Relaxed structures: Fm-3m NaBr(110) on P212121 BaSiO3(001)

4 cells of NaBr(110) on 4 of BaSiO3(001), with [1-1-2] along [110]; the film is strained by +4.5% and −0.6% in the plane and −1.8% along its normal. The learned potential PET-MAD placed the film on the substrate, for up to three pairs of terminations. DFT then relaxed up to 6 Å on each side of the interface, with the rest of the substrate held and the rest of the film rigid, and the same atoms of each slab alone.

The interface (24 Ba, 36 Br, 36 Na, 72 O and 24 Si atoms), relaxed in r2SCAN+rVV10:
192
Lattice="4.5694 5.5765 0 -9.1388 11.153 0 0 0 50.4" pbc="T T F"
O -1.097 2.272 7.606
O -5.666 7.848 7.606
O -1.097 7.848 7.606
O -5.666 13.425 7.606
Ba 1.258 3.793 7.896
Ba -3.311 9.37 7.896
Ba 1.258 9.37 7.896
Ba -3.311 14.946 7.896
O -1.102 5.154 8.393
O 3.467 5.154 8.393
O -5.672 10.731 8.393
O -1.102 10.731 8.393
Si -0.798 1.128 8.662
Si -5.368 6.704 8.662
Si -0.798 6.704 8.662
Si -5.368 12.281 8.662
O 0.84 1.173 9.043
O -3.729 6.75 9.043
O 0.84 6.75 9.043
O -3.729 12.326 9.043
O -1.443 7.092 10.172
O 3.126 7.092 10.172
O -6.013 12.668 10.172
O -1.443 12.668 10.172
Si -3.067 7.233 10.491
Si 1.502 7.233 10.491
Si -7.636 12.809 10.491
Si -3.067 12.809 10.491
O 1.205 3.227 10.68
O -3.364 8.803 10.68
O 1.205 8.804 10.68
O -3.364 14.38 10.68
Ba -1.025 4.535 11.346
Ba 3.545 4.535 11.346
Ba -5.594 10.111 11.346
Ba -1.025 10.111 11.346
O -3.41 6.241 11.695
O 1.159 6.241 11.695
O -7.98 11.817 11.695
O -3.41 11.817 11.695
O -1.158 3.43 13.73
O -5.727 9.006 13.73
O -1.158 9.006 13.73
O -5.727 14.583 13.73
Ba 1.054 1.756 14.053
Ba -3.515 7.333 14.053
Ba 1.054 7.333 14.053
Ba -3.515 12.909 14.053
O -1.171 6.024 14.64
O 3.398 6.024 14.64
O -5.74 11.601 14.64
O -1.171 11.601 14.64
Si -1.471 4.471 14.904
Si 3.098 4.471 14.904
Si -6.04 10.048 14.904
Si -1.471 10.048 14.904
O -3.093 4.358 15.272
O 1.476 4.358 15.272
O -7.663 9.934 15.272
O -3.093 9.934 15.272
O -0.809 4.007 16.362
O -5.378 9.584 16.362
O -0.809 9.584 16.362
O -5.378 15.16 16.362
Si 0.814 3.893 16.731
Si -3.756 9.47 16.731
Si 0.814 9.47 16.731
Si -3.756 15.046 16.731
O 1.114 2.341 16.994
O -3.456 7.917 16.994
O 1.114 7.917 16.994
O -3.456 13.494 16.994
Ba -1.231 6.609 17.581
Ba 3.339 6.609 17.581
Ba -5.8 12.185 17.581
Ba -1.231 12.185 17.581
O -3.443 4.935 17.904
O 1.127 4.935 17.904
O -8.012 10.512 17.904
O -3.443 10.512 17.904
O -1.171 2.173 19.886
O -5.594 13.288 19.887
O -1.085 7.679 19.98
O -5.725 7.599 20.056
Ba -3.351 14.869 20.205
Ba 1.297 3.903 20.275
Ba -3.309 9.34 20.296
Ba 1.293 9.441 20.332
O -5.725 10.668 20.752
O 3.534 5.182 20.889
O -1.027 5.144 21.021
O -1.084 10.588 21.011
Si -5.344 12.201 21.034
Si -0.76 1.177 21.066
Si -0.761 6.716 21.214
O 0.869 1.375 21.321
Si -0.843 12.157 21.253
O -3.733 12.181 21.443
O -3.788 6.752 21.599
O 0.85 6.88 21.608
O -1.354 1.669 22.534
O -5.996 12.704 22.465
O -1.474 7.206 22.639
O -1.56 12.559 22.718
Si -7.606 12.903 22.802
Si 1.626 7.312 23.028
Si -3.225 12.708 22.961
O -3.467 14.301 22.997
O 1.325 3.307 23.122
Si -3.106 7.232 23.051
O -3.441 8.788 23.261
O 1.324 8.851 23.348
Ba -5.76 9.961 23.545
Ba 3.668 4.618 23.791
Ba -0.883 4.691 23.875
Ba -0.993 9.991 23.894
O -7.95 11.811 23.904
O -3.75 11.758 24.126
O -3.37 6.164 24.198
O 1.452 6.227 24.185
Na -7.246 12.71 25.81
Na 1.825 7.36 26.178
Na -3.502 6.704 26.403
Br -0.893 7.524 26.394
Na -4.174 11.248 26.361
Br -7.443 10.006 26.489
Br -0.2 3.065 26.601
Br -1.552 11.597 26.712
Br -5.513 12.945 28.23
Br -4.152 8.893 28.368
Br -3.096 4.569 28.484
Na -0.333 5.248 28.544
Br 2.481 5.809 28.473
Na -2.433 13.66 28.535
Na -1.31 9.432 28.583
Na 0.695 0.919 28.654
Na -3.705 6.651 30.485
Na 1.999 8.007 30.477
Na -4.847 10.839 30.473
Na -6.027 14.945 30.482
Br 0.28 3.095 30.558
Br -0.851 7.325 30.555
Br -7.71 10.077 30.562
Br -2.003 11.554 30.569
Na 0.855 1.043 32.579
Br -3.144 4.529 32.579
Na -0.288 5.226 32.579
Br 2.568 5.923 32.579
Br -4.286 8.711 32.579
Na -1.43 9.408 32.579
Br -5.428 12.894 32.579
Na -2.572 13.591 32.579
Br 0.283 3.135 34.623
Na 3.139 3.832 34.623
Na -3.715 6.62 34.623
Br -0.859 7.317 34.623
Na 1.997 8.014 34.623
Br -7.713 10.105 34.623
Na -4.857 10.802 34.623
Br -2.001 11.5 34.623
Na 0.855 1.043 36.668
Br -3.144 4.529 36.668
Na -0.288 5.226 36.668
Br 2.568 5.923 36.668
Br -4.286 8.711 36.668
Na -1.43 9.408 36.668
Br -5.428 12.894 36.668
Na -2.572 13.591 36.668
Br 0.286 3.134 38.726
Na 3.139 3.833 38.684
Na -3.716 6.621 38.684
Br -0.857 7.316 38.726
Na 1.996 8.015 38.684
Br -7.711 10.104 38.726
Na -4.858 10.804 38.684
Br -1.999 11.498 38.726
Br -3.138 4.531 40.731
Br 2.573 5.925 40.731
Br -4.281 8.713 40.731
Br -5.423 12.895 40.731
Na -0.279 5.228 40.86
Na -1.422 9.411 40.86
Na -8.276 12.199 40.86
Na -2.564 13.593 40.86
Na -3.707 6.622 42.594
Na 2.005 8.017 42.594
Na -4.85 10.805 42.594
Na -5.992 14.987 42.594
Br 0.291 3.135 42.826
Br -0.851 7.317 42.826
Br -7.705 10.105 42.826
Br -1.993 11.499 42.826

The strained slab of Fm-3m NaBr(110) alone (36 Br and 36 Na atoms), relaxed in r2SCAN+rVV10:
72
Lattice="4.5694 5.5765 0 -9.1388 11.153 0 0 0 30.24" pbc="T T F"
Br 0.29 3.109 6.918
Br -0.854 7.293 6.919
Br -7.708 10.082 6.916
Br -1.996 11.473 6.917
Na -3.71 6.598 7.145
Na 2.002 7.992 7.145
Na -4.851 10.781 7.146
Na -5.995 14.965 7.144
Na -0.283 5.205 8.871
Na -1.424 9.385 8.878
Na -8.277 12.173 8.874
Na -2.567 13.569 8.866
Br -3.14 4.508 9.013
Br 2.57 5.9 9.014
Br -4.284 8.688 9.013
Br -5.424 12.872 9.012
Br 0.286 3.112 11.022
Br -0.855 7.295 11.022
Br -7.711 10.084 11.02
Br -1.999 11.476 11.022
Na -3.713 6.597 11.062
Na 2.002 7.993 11.062
Na -4.856 10.782 11.064
Na -5.996 14.964 11.062
Br -3.141 4.507 13.076
Na -0.285 5.204 13.076
Br 2.571 5.901 13.076
Br -4.283 8.69 13.076
Na -1.427 9.387 13.076
Na -8.281 12.175 13.076
Br -5.425 12.872 13.076
Na -2.569 13.569 13.076
Br 0.286 3.113 15.121
Na -3.712 6.598 15.121
Br -0.856 7.296 15.121
Na 2 7.993 15.121
Br -7.71 10.084 15.121
Na -4.854 10.781 15.121
Br -1.998 11.478 15.121
Na -5.997 14.963 15.121
Br -3.141 4.507 17.166
Na -0.285 5.204 17.166
Br 2.571 5.901 17.166
Br -4.283 8.69 17.166
Na -1.427 9.387 17.166
Na -8.281 12.175 17.166
Br -5.425 12.872 17.166
Na -2.569 13.569 17.166
Br 0.289 3.112 19.224
Na -3.713 6.6 19.181
Br -0.854 7.294 19.224
Na 1.999 7.994 19.181
Br -7.708 10.083 19.224
Na -4.855 10.782 19.181
Br -1.996 11.477 19.224
Na -5.997 14.965 19.181
Br -3.135 4.509 21.229
Br 2.576 5.903 21.229
Br -4.278 8.691 21.229
Br -5.42 12.874 21.229
Na -0.276 5.207 21.358
Na -1.419 9.389 21.358
Na -8.273 12.177 21.358
Na -2.561 13.572 21.358
Na -3.704 6.601 23.092
Na 2.008 7.995 23.092
Na -4.847 10.783 23.092
Na -5.989 14.966 23.092
Br 0.294 3.113 23.324
Br -0.848 7.295 23.324
Br -7.702 10.084 23.324
Br -1.99 11.478 23.324
